Relaxed point defects in Ba2GaGeN (P21/m)

Each is one defect in a periodic cell, named by the atoms that it adds and removes. Nearby atoms may have rearranged, and its site needn't be the most stable one. Unless it was free, the lattice is the bulk crystal's, which may come from another functional.

Ge in place of one N atom (Ba20Ga10Ge11N9, charge -1), relaxed in r2SCAN+rVV10:
50
Lattice="-4.2436 -4.1837 -8.7717 7.2464 -8.3675 0.0071 -3.0028 -8.3675 8.7647" pbc="T T T"
N -3.381 -5.164 -7.178
Ga -1.624 -9.465 -6.511
Ga -1.622 -5.185 -6.525
Ge -0.355 -11.515 -6.092
Ge -0.332 -7.355 -6.139
Ba -4.039 -7.33 -5.503
Ba 3.221 -11.484 -5.377
Ba -0.123 -5.423 -3.479
Ba -0.212 -13.589 -3.369
Ba -0.216 -9.432 -3.327
Ge 3.258 -13.669 -2.635
Ge -3.905 -9.445 -2.62
Ge 3.264 -9.335 -2.634
Ga -2.595 -11.515 -2.176
Ga 4.438 -11.511 -2.23
Ga -2.636 -7.338 -2.188
N -0.835 -15.702 -1.517
N -0.832 -11.511 -1.486
N -0.875 -7.387 -1.508
Ge -0.615 -3.12 -1.436
Ba 1.599 -15.698 -0.36
Ba -5.672 -11.6 -0.373
Ba 1.612 -11.482 -0.329
Ba 1.564 -7.249 -0.339
Ba 2.019 -3.147 -0.184
Ba -1.589 -17.794 0.314
Ba -1.601 -13.605 0.317
Ba -1.613 -9.439 0.322
Ba -1.631 -5.397 0.442
Ba 5.608 -9.255 0.471
N 0.817 -17.811 1.471
N 0.792 -13.58 1.495
N 0.819 -9.392 1.506
N 0.86 -5.321 1.603
Ga 2.567 -13.576 2.138
Ga -4.662 -9.443 2.108
Ga 2.575 -9.406 2.176
Ge -3.425 -7.31 2.54
Ge -3.33 -11.478 2.581
Ge 3.842 -11.499 2.631
Ba 0.218 -15.705 3.325
Ba 0.182 -11.514 3.365
Ba 0.204 -7.341 3.376
Ba -3.176 -9.208 5.256
Ba 4.04 -13.575 5.393
Ge 0.381 -13.603 6.084
Ge 0.396 -9.416 6.128
Ga 1.672 -11.515 6.526
Ga 1.625 -15.674 6.586
N 3.388 -15.616 7.247

Ge in place of one Ba atom (Ba19Ga10Ge11N10, charge +2), loosely relaxed in r2SCAN+rVV10:
50
Lattice="-4.2436 -4.1837 -8.7717 7.2464 -8.3675 0.0071 -3.0028 -8.3675 8.7647" pbc="T T T"
N -3.401 -5.235 -7.273
Ga -1.659 -9.444 -6.613
Ga -1.655 -5.224 -6.581
Ge -0.527 -11.63 -6.169
Ge -0.391 -7.367 -6.105
Ba 3.165 -11.533 -5.423
Ba -4.018 -7.324 -5.417
Ba -0.229 -5.205 -3.372
Ba -0.126 -13.568 -3.267
Ba -0.119 -9.427 -3.263
Ge 3.375 -13.614 -2.672
Ge 3.383 -9.407 -2.721
Ge -3.756 -9.455 -2.521
Ga 4.581 -11.509 -2.167
Ga -2.553 -7.29 -2.204
Ga -2.501 -11.505 -1.953
N -0.824 -15.712 -1.471
N -0.802 -7.326 -1.502
N -0.886 -3.12 -1.506
N -0.656 -11.495 -1.148
Ba 1.63 -15.584 -0.388
Ba 1.642 -7.413 -0.395
Ba -5.669 -11.49 -0.326
Ba 1.579 -3.151 -0.339
Ge 0.731 -11.516 0.091
Ba -1.613 -17.836 0.332
Ba 5.642 -9.446 0.304
Ba -1.587 -5.199 0.3
Ba -1.714 -13.748 0.416
Ba -1.712 -9.257 0.391
N 0.949 -9.908 1.012
N 0.915 -13.104 1.073
N 0.789 -17.76 1.513
N 0.798 -5.274 1.551
Ga 2.635 -13.351 1.992
Ga 2.625 -9.633 1.989
Ga -4.691 -9.392 2.146
Ge -3.535 -7.192 2.542
Ge -3.351 -11.47 2.563
Ge 3.954 -11.479 2.75
Ba 0.222 -15.761 3.415
Ba 0.199 -11.489 3.515
Ba 0.287 -7.216 3.49
Ba 4.031 -13.615 5.43
Ba -3.261 -9.406 5.399
Ge 0.357 -13.601 6.115
Ge 0.497 -9.377 6.235
Ga 1.642 -15.706 6.562
Ga 1.677 -11.545 6.606
N 3.392 -15.691 7.254

Ge in place of one Ba atom (Ba19Ga10Ge11N10, charge +1, atomic moments summing to 0.6 μB), loosely relaxed in r2SCAN+rVV10:
50
Lattice="-4.2436 -4.1837 -8.7717 7.2464 -8.3675 0.0071 -3.0028 -8.3675 8.7647" pbc="T T T"
N -3.409 -5.244 -7.289
Ga -1.646 -9.443 -6.619
Ga -1.667 -5.228 -6.575
Ge -0.501 -11.616 -6.154
Ge -0.382 -7.359 -6.114
Ba 3.169 -11.53 -5.431
Ba -4.013 -7.342 -5.418
Ba -0.216 -5.214 -3.36
Ba -0.131 -13.547 -3.244
Ba -0.124 -9.464 -3.239
Ge 3.409 -13.636 -2.704
Ge 3.416 -9.4 -2.728
Ge -3.791 -9.451 -2.543
Ga 4.589 -11.521 -2.165
Ga -2.547 -7.319 -2.206
Ga -2.525 -11.507 -1.967
N -0.824 -15.687 -1.49
N -0.794 -7.35 -1.505
N -0.884 -3.126 -1.493
N -0.752 -11.481 -1.112
Ba 1.625 -15.563 -0.374
Ba 1.636 -7.43 -0.371
Ba -5.674 -11.483 -0.322
Ba 1.589 -3.156 -0.347
Ge 0.903 -11.502 -0.024
Ba -1.615 -17.81 0.321
Ba 5.624 -9.444 0.309
Ba -1.588 -5.228 0.302
Ba -1.682 -13.695 0.411
Ba -1.686 -9.308 0.415
N 0.895 -13.124 1.136
N 0.901 -9.876 1.116
N 0.781 -17.743 1.51
N 0.813 -5.275 1.528
Ga 2.609 -13.371 2.009
Ga 2.598 -9.618 2.016
Ga -4.7 -9.383 2.155
Ge -3.38 -11.475 2.592
Ge -3.515 -7.203 2.553
Ge 3.953 -11.481 2.739
Ba 0.21 -15.723 3.393
Ba 0.177 -11.499 3.426
Ba 0.287 -7.251 3.462
Ba 4.032 -13.601 5.427
Ba -3.246 -9.408 5.398
Ge 0.356 -13.6 6.136
Ge 0.464 -9.38 6.2
Ga 1.652 -15.694 6.563
Ga 1.665 -11.522 6.6
N 3.402 -15.689 7.267

Ba in place of one N atom (Ba21Ga10Ge10N9, charge +1), loosely relaxed in r2SCAN+rVV10:
50
Lattice="-4.2436 -4.1837 -8.7717 7.2464 -8.3675 0.0071 -3.0028 -8.3675 8.7647" pbc="T T T"
N -3.443 -5.202 -7.214
Ga -1.677 -9.467 -6.474
Ga -1.702 -5.187 -6.477
Ge -0.372 -7.359 -6.24
Ge -0.346 -11.514 -6.101
Ba 3.186 -11.496 -5.341
Ba -4.14 -7.364 -5.284
Ba -0.497 -5.764 -3.466
Ba -0.262 -13.6 -3.332
Ba -0.246 -9.508 -3.29
Ge 3.45 -13.577 -2.554
Ge -3.977 -9.49 -2.587
Ge 3.441 -9.445 -2.567
Ga 4.93 -11.487 -2.244
Ga -2.631 -11.497 -2.119
Ga -2.746 -7.445 -2
N -0.98 -15.659 -1.518
N -0.841 -11.548 -1.513
N -0.934 -7.491 -1.421
Ba 1.668 -11.496 -0.455
Ba 1.505 -15.706 -0.357
Ba -5.699 -11.516 -0.289
Ba 1.553 -7.307 -0.29
Ba 1.709 -3.152 0.096
Ba -1.653 -17.76 0.362
Ba -1.64 -13.599 0.351
Ba -1.607 -9.498 0.395
Ba 5.601 -9.298 0.395
Ba -1.603 -5.331 0.358
N 0.845 -13.612 1.438
N 0.795 -17.765 1.513
N 0.881 -9.404 1.483
N 0.807 -5.232 1.599
Ga 2.636 -13.602 2.022
Ga 2.653 -9.383 2.115
Ga -4.698 -9.404 2.153
Ge -3.369 -7.287 2.43
Ge 3.898 -11.507 2.573
Ge -3.41 -11.479 2.775
Ba 0.441 -11.516 3.125
Ba 0.186 -15.649 3.342
Ba 0.201 -7.375 3.372
Ba -3.417 -8.831 5.232
Ba 3.915 -13.488 5.434
Ba -1.771 -11.484 5.614
Ge 0.254 -13.653 6.183
Ge 0.291 -9.323 6.161
Ga 1.499 -11.478 6.583
Ga 1.531 -15.65 6.729
N 3.337 -15.576 7.33

Ba in place of one N atom (Ba21Ga10Ge10N9, charge +3), loosely relaxed in r2SCAN+rVV10:
50
Lattice="-4.2436 -4.1837 -8.7717 7.2464 -8.3675 0.0071 -3.0028 -8.3675 8.7647" pbc="T T T"
N -3.423 -5.195 -7.184
Ga -1.68 -9.472 -6.488
Ga -1.68 -5.177 -6.49
Ge -0.389 -7.356 -6.243
Ge -0.334 -11.504 -6.13
Ba 3.182 -11.476 -5.332
Ba -4.151 -7.361 -5.264
Ba -0.461 -5.808 -3.435
Ba -0.271 -13.608 -3.345
Ba -0.21 -9.526 -3.295
Ge -4.004 -9.482 -2.575
Ge 3.458 -9.456 -2.568
Ge 3.469 -13.571 -2.544
Ga 4.94 -11.502 -2.222
Ga -2.635 -11.478 -2.138
Ga -2.741 -7.461 -2.026
N -0.995 -15.648 -1.559
N -0.863 -11.551 -1.529
N -0.943 -7.509 -1.426
Ba 1.68 -11.502 -0.481
Ba 1.488 -15.702 -0.374
Ba -5.704 -11.485 -0.291
Ba 1.539 -7.317 -0.287
Ba 1.629 -3.138 0.092
Ba -1.636 -13.588 0.35
Ba -1.649 -17.752 0.392
Ba -1.597 -9.498 0.396
Ba 5.617 -9.314 0.424
Ba -1.622 -5.355 0.397
N 0.846 -13.627 1.434
N 0.807 -17.749 1.539
N 0.889 -9.398 1.482
N 0.802 -5.249 1.615
Ga 2.636 -13.618 2.014
Ga -4.678 -9.389 2.139
Ga 2.664 -9.376 2.104
Ge 3.902 -11.511 2.538
Ge -3.366 -7.29 2.453
Ge -3.389 -11.471 2.732
Ba 0.48 -11.517 3.074
Ba 0.182 -15.649 3.345
Ba 0.19 -7.378 3.378
Ba -3.404 -8.813 5.249
Ba 3.898 -13.462 5.432
Ba -1.731 -11.491 5.511
Ge 0.243 -13.658 6.24
Ge 0.268 -9.319 6.213
Ga 1.462 -11.474 6.637
Ga 1.523 -15.663 6.745
N 3.314 -15.57 7.334

Ba in place of one N atom (Ba21Ga10Ge10N9, charge +2, atomic moments summing to 0.4 μB), loosely relaxed in r2SCAN+rVV10:
50
Lattice="-4.2436 -4.1837 -8.7717 7.2464 -8.3675 0.0071 -3.0028 -8.3675 8.7647" pbc="T T T"
N -3.435 -5.198 -7.197
Ga -1.679 -9.469 -6.483
Ga -1.691 -5.183 -6.489
Ge -0.377 -7.36 -6.243
Ge -0.344 -11.51 -6.114
Ba 3.184 -11.485 -5.337
Ba -4.147 -7.361 -5.279
Ba -0.482 -5.791 -3.456
Ba -0.264 -13.606 -3.338
Ba -0.229 -9.517 -3.292
Ge -3.99 -9.486 -2.582
Ge 3.449 -9.45 -2.564
Ge 3.458 -13.574 -2.548
Ga 4.932 -11.492 -2.228
Ga -2.632 -11.49 -2.131
Ga -2.743 -7.453 -2.015
N -0.984 -15.653 -1.544
N -0.852 -11.552 -1.52
N -0.938 -7.501 -1.425
Ba 1.671 -11.497 -0.464
Ba 1.495 -15.705 -0.364
Ba -5.701 -11.502 -0.291
Ba 1.546 -7.311 -0.291
Ba 1.665 -3.142 0.09
Ba -1.65 -17.756 0.378
Ba -1.636 -13.595 0.354
Ba -1.599 -9.502 0.396
Ba 5.609 -9.304 0.409
Ba -1.612 -5.34 0.376
N 0.845 -13.62 1.438
N 0.801 -17.756 1.527
N 0.884 -9.401 1.483
N 0.804 -5.242 1.606
Ga 2.636 -13.609 2.02
Ga -4.687 -9.396 2.143
Ga 2.657 -9.382 2.112
Ge -3.366 -7.287 2.437
Ge 3.902 -11.51 2.555
Ge -3.4 -11.476 2.75
Ba 0.457 -11.516 3.102
Ba 0.184 -15.648 3.346
Ba 0.197 -7.379 3.376
Ba -3.412 -8.819 5.242
Ba 3.906 -13.476 5.433
Ba -1.749 -11.477 5.567
Ge 0.253 -13.656 6.207
Ge 0.278 -9.322 6.193
Ga 1.482 -11.475 6.61
Ga 1.529 -15.655 6.737
N 3.327 -15.573 7.336

Ba in place of one Ge atom (Ba21Ga10Ge9N10, charge +2, atomic moments summing to 0.9 μB), loosely relaxed in r2SCAN+rVV10:
50
Lattice="-4.2436 -4.1837 -8.7717 7.2464 -8.3675 0.0071 -3.0028 -8.3675 8.7647" pbc="T T T"
N -3.504 -5.269 -7.292
Ga -1.662 -9.371 -6.607
Ga -1.788 -5.256 -6.581
Ge -0.354 -7.257 -6.157
Ge -0.351 -11.468 -6.146
Ba 3.131 -11.493 -5.381
Ba -4.085 -7.347 -5.402
Ba -0.191 -13.586 -3.364
Ba -0.235 -9.453 -3.372
Ba -0.283 -5.458 -3.162
Ge 3.373 -13.615 -2.611
Ge -3.917 -9.455 -2.603
Ge 3.354 -9.405 -2.608
Ga 4.684 -11.507 -2.272
Ga -2.679 -7.377 -2.152
Ga -2.629 -11.533 -2.139
N -0.784 -3.14 -1.662
N -0.867 -15.659 -1.481
N -0.859 -11.55 -1.486
N -0.89 -7.402 -1.474
Ba 1.63 -11.511 -0.369
Ba 1.585 -3.11 -0.379
Ba 1.604 -15.735 -0.348
Ba -5.684 -11.48 -0.304
Ba 1.613 -7.298 -0.323
Ba -1.542 -13.701 0.239
Ba -1.545 -9.364 0.244
Ba -1.646 -17.771 0.344
Ba 5.597 -9.427 0.319
Ba -1.601 -5.199 0.346
N 0.76 -17.729 1.515
N 0.89 -13.638 1.507
N 0.88 -9.399 1.482
N 0.844 -5.21 1.479
Ga 2.677 -13.674 2.093
Ga 2.662 -9.351 2.096
Ga -4.761 -9.418 2.213
Ge 3.955 -11.506 2.578
Ge -3.31 -7.39 2.588
Ba -2.555 -11.546 3.095
Ba 0.168 -15.648 3.374
Ba 0.737 -11.506 3.406
Ba 0.23 -7.339 3.364
Ba 4.031 -13.561 5.419
Ba -3.287 -9.182 5.574
Ge 0.336 -13.566 6.141
Ge 0.336 -9.42 6.146
Ga 1.581 -15.639 6.609
Ga 1.612 -11.492 6.622
N 3.368 -15.611 7.266

Ba in place of one Ge atom (Ba21Ga10Ge9N10, charge +4), relaxed in r2SCAN+rVV10:
50
Lattice="-4.2436 -4.1837 -8.7717 7.2464 -8.3675 0.0071 -3.0028 -8.3675 8.7647" pbc="T T T"
N -3.445 -5.218 -7.33
Ga -1.703 -9.35 -6.638
Ga -1.747 -5.267 -6.605
Ge -0.363 -11.45 -6.176
Ge -0.361 -7.263 -6.155
Ba 3.092 -11.484 -5.404
Ba -4.097 -7.342 -5.406
Ba -0.18 -13.598 -3.366
Ba -0.26 -9.557 -3.349
Ba -0.31 -5.82 -3.099
Ge 3.491 -13.623 -2.626
Ge -3.988 -9.513 -2.63
Ge 3.462 -9.398 -2.607
Ga 4.856 -11.501 -2.412
N -0.497 -3.123 -2.383
Ga -2.665 -11.575 -2.198
Ga -2.743 -7.511 -2.073
N -0.909 -15.614 -1.5
N -0.898 -11.593 -1.54
N -0.976 -7.571 -1.342
Ba 1.693 -11.525 -0.452
Ba 1.523 -3.116 -0.476
Ba 1.562 -15.723 -0.354
Ba -5.68 -11.424 -0.27
Ba 1.586 -7.351 -0.295
Ba -1.57 -13.631 0.288
Ba -1.567 -9.521 0.345
Ba -1.648 -17.68 0.374
Ba 5.575 -9.31 0.366
Ba -1.64 -5.326 0.378
N 0.817 -5.185 1.425
N 0.894 -13.637 1.47
N 0.905 -9.438 1.477
N 0.841 -17.754 1.556
Ga 2.667 -13.694 2.07
Ga 2.683 -9.358 2.077
Ga -4.695 -9.389 2.253
Ge 3.974 -11.517 2.535
Ge -3.271 -7.36 2.588
Ba 0.75 -11.504 3.29
Ba 0.222 -7.341 3.34
Ba 0.172 -15.646 3.39
Ba -2.576 -11.547 3.991
Ba 3.993 -13.456 5.429
Ba -3.255 -8.819 5.612
Ge 0.268 -13.51 6.082
Ge 0.27 -9.436 6.062
Ga 1.569 -11.448 6.611
Ga 1.521 -15.528 6.658
N 3.285 -15.477 7.402

Ba in place of one Ge atom (Ba21Ga10Ge9N10, charge +6), relaxed in r2SCAN+rVV10:
50
Lattice="-4.2436 -4.1837 -8.7717 7.2464 -8.3675 0.0071 -3.0028 -8.3675 8.7647" pbc="T T T"
N -3.421 -5.132 -7.302
Ga -1.723 -9.362 -6.654
Ga -1.816 -5.593 -6.631
Ge -0.353 -11.455 -6.186
Ge -0.306 -7.31 -6.096
Ba 3.043 -11.481 -5.429
Ba -4.165 -7.432 -5.332
Ba -0.189 -13.585 -3.378
Ba -0.245 -9.579 -3.34
Ba -0.244 -5.83 -3.06
Ge 3.516 -13.62 -2.678
Ge 3.499 -9.401 -2.653
Ge -3.968 -9.518 -2.619
Ga 4.852 -11.505 -2.427
N -0.499 -3.125 -2.428
Ga -2.65 -11.57 -2.184
Ga -2.717 -7.51 -2.094
N -0.902 -15.619 -1.482
N -0.883 -11.582 -1.531
N -0.975 -7.556 -1.313
Ba 1.531 -3.163 -0.578
Ba 1.705 -11.526 -0.463
Ba 1.573 -15.656 -0.426
Ba -5.652 -11.393 -0.266
Ba 1.615 -7.365 -0.29
Ba -1.564 -13.641 0.26
Ba -1.554 -9.504 0.326
Ba -1.645 -17.688 0.362
Ba 5.577 -9.353 0.355
Ba -1.641 -5.303 0.355
N 0.818 -5.16 1.395
N 0.881 -13.655 1.469
N 0.909 -9.445 1.459
N 0.903 -17.774 1.566
Ga 2.625 -13.667 2.089
Ga 2.665 -9.389 2.082
Ga -4.731 -9.034 2.268
Ge 3.952 -11.532 2.575
Ge -3.19 -7.279 2.661
Ba 0.627 -11.493 3.304
Ba 0.245 -7.371 3.352
Ba 0.106 -15.58 3.452
Ba -2.881 -11.544 3.883
Ba 3.992 -13.445 5.449
Ba -3.157 -8.814 5.659
Ge 0.319 -13.525 6.089
Ge 0.296 -9.436 6.086
Ga 1.587 -11.45 6.605
Ga 1.563 -15.553 6.663
N 3.302 -15.515 7.459

Ba in place of one Ge atom (Ba21Ga10Ge9N10, charge +3, atomic moments summing to 0.5 μB), relaxed in r2SCAN+rVV10:
50
Lattice="-4.2436 -4.1837 -8.7717 7.2464 -8.3675 0.0071 -3.0028 -8.3675 8.7647" pbc="T T T"
N -3.454 -5.245 -7.35
Ga -1.727 -5.255 -6.652
Ga -1.687 -9.362 -6.65
Ge -0.367 -11.464 -6.186
Ge -0.376 -7.283 -6.158
Ba 3.11 -11.491 -5.42
Ba -4.065 -7.34 -5.418
Ba -0.174 -13.602 -3.358
Ba -0.267 -9.548 -3.361
Ba -0.3 -5.804 -3.124
Ge 3.472 -13.622 -2.604
Ge -3.974 -9.506 -2.622
Ge 3.438 -9.387 -2.583
Ga 4.836 -11.496 -2.414
N -0.519 -3.132 -2.412
Ga -2.651 -11.574 -2.177
Ga -2.743 -7.494 -2.067
N -0.895 -15.618 -1.501
N -0.877 -11.582 -1.525
N -0.967 -7.555 -1.349
Ba 1.52 -3.113 -0.491
Ba 1.689 -11.523 -0.437
Ba 1.573 -15.734 -0.311
Ba -5.668 -11.419 -0.261
Ba 1.591 -7.35 -0.294
Ba -1.569 -13.643 0.291
Ba -1.569 -9.503 0.343
Ba -1.648 -17.7 0.372
Ba 5.582 -9.321 0.357
Ba -1.641 -5.304 0.38
N 0.821 -5.186 1.425
N 0.885 -13.617 1.5
N 0.893 -9.44 1.488
N 0.824 -17.723 1.569
Ga 2.674 -13.663 2.075
Ga 2.679 -9.366 2.085
Ga -4.719 -9.389 2.33
Ge 3.966 -11.504 2.547
Ge -3.273 -7.332 2.536
Ba 0.729 -11.501 3.322
Ba 0.232 -7.339 3.342
Ba 0.161 -15.627 3.398
Ba -2.668 -11.574 3.858
Ba 4.001 -13.472 5.427
Ba -3.246 -8.852 5.556
Ge 0.278 -13.525 6.124
Ge 0.286 -9.423 6.103
Ga 1.575 -11.457 6.622
Ga 1.541 -15.549 6.668
N 3.315 -15.515 7.39

Ba in place of one Ge atom (Ba21Ga10Ge9N10, charge +1, atomic moments summing to 0.4 μB), loosely relaxed in r2SCAN+rVV10:
50
Lattice="-4.2436 -4.1837 -8.7717 7.2464 -8.3675 0.0071 -3.0028 -8.3675 8.7647" pbc="T T T"
N -3.489 -5.279 -7.311
Ga -1.715 -5.226 -6.721
Ga -1.652 -9.377 -6.595
Ge -0.353 -11.474 -6.148
Ge -0.369 -7.27 -6.125
Ba 3.139 -11.505 -5.394
Ba -4.029 -7.311 -5.42
Ba -0.196 -13.582 -3.356
Ba -0.227 -9.451 -3.374
Ba -0.289 -5.424 -3.187
Ge 3.363 -13.615 -2.595
Ge -3.907 -9.447 -2.591
Ge 3.334 -9.402 -2.585
Ga 4.657 -11.508 -2.249
Ga -2.629 -11.534 -2.117
Ga -2.67 -7.363 -2.148
N -0.813 -3.151 -1.628
N -0.853 -15.667 -1.489
N -0.875 -7.38 -1.487
N -0.863 -11.547 -1.446
Ba 1.576 -3.117 -0.397
Ba 1.608 -15.737 -0.316
Ba -5.686 -11.472 -0.334
Ba 1.614 -11.515 -0.34
Ba 1.612 -7.293 -0.313
Ba -1.536 -9.335 0.242
Ba -1.642 -17.774 0.344
Ba -1.555 -13.711 0.261
Ba 5.61 -9.419 0.321
Ba -1.595 -5.197 0.359
N 0.74 -17.723 1.543
N 0.907 -13.635 1.51
N 0.872 -9.395 1.501
N 0.846 -5.215 1.495
Ga 2.697 -13.673 2.093
Ga 2.657 -9.36 2.112
Ga -4.772 -9.427 2.253
Ge 3.953 -11.503 2.579
Ge -3.303 -7.4 2.581
Ba -2.59 -11.541 2.965
Ba 0.162 -15.646 3.364
Ba 0.708 -11.515 3.414
Ba 0.224 -7.336 3.377
Ba 4.03 -13.567 5.417
Ba -3.294 -9.24 5.525
Ge 0.318 -13.566 6.155
Ge 0.33 -9.42 6.158
Ga 1.582 -15.647 6.606
Ga 1.617 -11.491 6.626
N 3.37 -15.635 7.248

Ba in place of one Ge atom (Ba21Ga10Ge9N10, charge +5, atomic moments summing to 0.5 μB), relaxed in r2SCAN+rVV10:
50
Lattice="-4.2436 -4.1837 -8.7717 7.2464 -8.3675 0.0071 -3.0028 -8.3675 8.7647" pbc="T T T"
N -3.437 -5.192 -7.324
Ga -1.711 -9.356 -6.649
Ga -1.778 -5.448 -6.621
Ge -0.355 -11.451 -6.18
Ge -0.325 -7.287 -6.129
Ba 3.083 -11.483 -5.423
Ba -4.133 -7.389 -5.365
Ba -0.187 -13.59 -3.371
Ba -0.252 -9.567 -3.339
Ba -0.279 -5.828 -3.082
Ge 3.496 -13.622 -2.645
Ge -3.987 -9.515 -2.622
Ge 3.468 -9.4 -2.623
Ga 4.848 -11.501 -2.421
N -0.505 -3.127 -2.404
Ga -2.663 -11.569 -2.192
Ga -2.737 -7.512 -2.081
N -0.911 -15.617 -1.492
N -0.897 -11.586 -1.534
N -0.983 -7.561 -1.325
Ba 1.699 -11.522 -0.456
Ba 1.524 -3.137 -0.522
Ba 1.56 -15.687 -0.39
Ba -5.659 -11.413 -0.263
Ba 1.599 -7.362 -0.295
Ba -1.569 -13.635 0.272
Ba -1.561 -9.514 0.333
Ba -1.651 -17.684 0.363
Ba 5.572 -9.34 0.353
Ba -1.642 -5.31 0.367
N 0.818 -5.172 1.412
N 0.887 -13.641 1.47
N 0.907 -9.436 1.471
N 0.866 -17.746 1.558
Ga 2.647 -13.678 2.077
Ga 2.676 -9.366 2.078
Ga -4.701 -9.219 2.246
Ge 3.967 -11.518 2.552
Ge -3.236 -7.316 2.62
Ba 0.712 -11.497 3.3
Ba 0.234 -7.352 3.344
Ba 0.149 -15.618 3.418
Ba -2.673 -11.551 3.947
Ba 3.989 -13.453 5.439
Ba -3.207 -8.814 5.645
Ge 0.289 -13.517 6.089
Ge 0.279 -9.435 6.08
Ga 1.573 -11.448 6.609
Ga 1.537 -15.544 6.66
N 3.288 -15.495 7.43

Ga in place of one N atom (Ba20Ga11Ge10N9, charge +2), loosely relaxed in r2SCAN+rVV10:
50
Lattice="-4.2436 -4.1837 -8.7717 7.2464 -8.3675 0.0071 -3.0028 -8.3675 8.7647" pbc="T T T"
N -3.461 -5.226 -7.265
Ga -1.686 -9.403 -6.543
Ga -1.752 -5.243 -6.472
Ge -0.392 -7.328 -6.18
Ge -0.487 -11.507 -6.052
Ba 2.855 -11.483 -5.605
Ba -4.094 -7.344 -5.354
Ga -1.827 -3.115 -3.948
Ba -0.023 -5.569 -3.374
Ba -0.181 -13.59 -3.283
Ba -0.189 -9.496 -3.292
Ge 3.672 -13.449 -2.808
Ge 3.657 -9.585 -2.786
Ge -3.831 -9.408 -2.592
Ga -2.532 -7.327 -2.191
Ga -2.566 -11.518 -2.119
Ga 5.036 -11.534 -1.586
N -0.825 -15.647 -1.441
N -0.805 -11.521 -1.445
N -0.788 -7.386 -1.441
Ba 1.634 -15.679 -0.284
Ba -5.603 -11.457 -0.281
Ba 1.715 -11.521 -0.313
Ba 1.652 -7.348 -0.261
Ba 1.613 -3.128 -0.221
Ba -1.627 -17.724 0.298
Ba -1.594 -13.595 0.403
Ba -1.6 -9.453 0.375
Ba 5.554 -9.242 0.483
Ba -1.63 -5.46 0.517
N 0.814 -17.767 1.507
N 0.861 -13.596 1.507
N 0.829 -9.449 1.524
N 0.826 -5.222 1.475
Ga 2.592 -13.583 2.248
Ga 2.564 -9.455 2.249
Ga -4.722 -9.392 2.284
Ge -3.401 -11.507 2.725
Ge 3.872 -11.504 2.736
Ge -3.405 -7.323 2.667
Ba 0.202 -15.684 3.386
Ba 0.197 -11.528 3.408
Ba 0.25 -7.341 3.434
Ba -2.982 -9.077 5.409
Ba 4.065 -13.51 5.462
Ge 0.415 -13.619 6.192
Ge 0.392 -9.41 6.19
Ga 1.713 -15.713 6.549
Ga 1.659 -11.481 6.644
N 3.431 -15.676 7.349

Ga in place of one N atom (Ba20Ga11Ge10N9, charge +4), loosely relaxed in r2SCAN+rVV10:
50
Lattice="-4.2436 -4.1837 -8.7717 7.2464 -8.3675 0.0071 -3.0028 -8.3675 8.7647" pbc="T T T"
N -3.426 -5.211 -7.249
Ga -1.657 -9.409 -6.576
Ga -1.735 -5.278 -6.445
Ge -0.459 -11.513 -6.121
Ge -0.373 -7.332 -6.132
Ba 2.841 -11.482 -5.623
Ba -4.077 -7.383 -5.365
Ga -1.925 -3.016 -3.931
Ba 0.007 -5.539 -3.351
Ba -0.172 -13.593 -3.311
Ba -0.147 -9.511 -3.322
Ge 3.637 -13.461 -2.78
Ge 3.635 -9.575 -2.728
Ge -3.858 -9.422 -2.594
Ga -2.508 -7.371 -2.225
Ga -2.57 -11.521 -2.136
Ga 4.865 -11.583 -1.583
N -0.81 -15.641 -1.455
N -0.811 -11.52 -1.473
N -0.779 -7.415 -1.471
Ba 1.638 -15.687 -0.303
Ba -5.573 -11.456 -0.267
Ba 1.62 -11.53 -0.31
Ba 1.68 -7.362 -0.291
Ba 1.651 -3.114 -0.236
Ba -1.601 -17.721 0.303
Ba -1.596 -13.617 0.377
Ba -1.597 -9.444 0.366
Ba 5.61 -9.217 0.454
Ba -1.597 -5.518 0.534
N 0.85 -17.762 1.5
N 0.865 -13.584 1.507
N 0.843 -9.463 1.521
N 0.859 -5.23 1.451
Ga 2.6 -13.585 2.218
Ga 2.589 -9.465 2.202
Ga -4.701 -9.369 2.286
Ge 3.952 -11.509 2.583
Ge -3.397 -7.314 2.691
Ge -3.453 -11.503 2.859
Ba 0.207 -15.672 3.377
Ba 0.19 -11.516 3.4
Ba 0.269 -7.356 3.396
Ba 4.09 -13.494 5.436
Ba -2.879 -9.021 5.4
Ge 0.433 -13.609 6.186
Ge 0.404 -9.42 6.186
Ga 1.755 -15.677 6.554
Ga 1.681 -11.481 6.62
N 3.482 -15.655 7.312

Ga in place of one N atom (Ba20Ga11Ge10N9, charge +6), loosely relaxed in r2SCAN+rVV10:
50
Lattice="-4.2436 -4.1837 -8.7717 7.2464 -8.3675 0.0071 -3.0028 -8.3675 8.7647" pbc="T T T"
N -3.378 -5.206 -7.249
Ga -1.63 -9.45 -6.601
Ga -1.716 -5.286 -6.397
Ge -0.396 -11.538 -6.16
Ge -0.393 -7.366 -6.134
Ba 2.941 -11.476 -5.643
Ba -4.066 -7.411 -5.426
Ga -1.957 -3.087 -3.666
Ba 0.086 -5.639 -3.412
Ba -0.193 -13.553 -3.312
Ba -0.118 -9.569 -3.326
Ge -3.449 -5.148 -2.807
Ge 3.755 -9.515 -2.701
Ge -3.893 -9.422 -2.622
Ga -2.614 -11.513 -2.171
Ga -2.48 -7.465 -2.231
N -0.794 -15.619 -1.471
N -0.857 -11.529 -1.525
N -0.758 -7.434 -1.488
Ga 4.232 -11.565 -1.35
Ba 1.656 -15.681 -0.331
Ba -5.559 -11.439 -0.284
Ba 1.701 -7.379 -0.319
Ba 1.383 -11.527 -0.151
Ba 1.715 -3.109 -0.222
Ba -1.563 -17.71 0.316
Ba -1.642 -13.645 0.389
Ba -1.627 -9.445 0.382
Ba 5.675 -9.178 0.428
Ba -1.562 -5.526 0.456
N 0.886 -5.238 1.431
N 0.9 -17.761 1.519
N 0.812 -13.6 1.592
N 0.811 -9.463 1.578
Ga 2.589 -13.577 2.17
Ge 4.046 -11.51 2.246
Ga 2.595 -9.45 2.166
Ga -4.678 -9.331 2.334
Ge -3.387 -7.268 2.643
Ge -3.501 -11.502 3.062
Ba 0.216 -15.641 3.371
Ba 0.283 -7.355 3.385
Ba 0.132 -11.504 3.459
Ba -2.885 -8.982 5.322
Ba 4.103 -13.434 5.379
Ge 0.453 -13.598 6.179
Ge 0.386 -9.427 6.169
Ga 1.809 -15.598 6.566
Ga 1.695 -11.466 6.612
N 3.545 -15.623 7.277
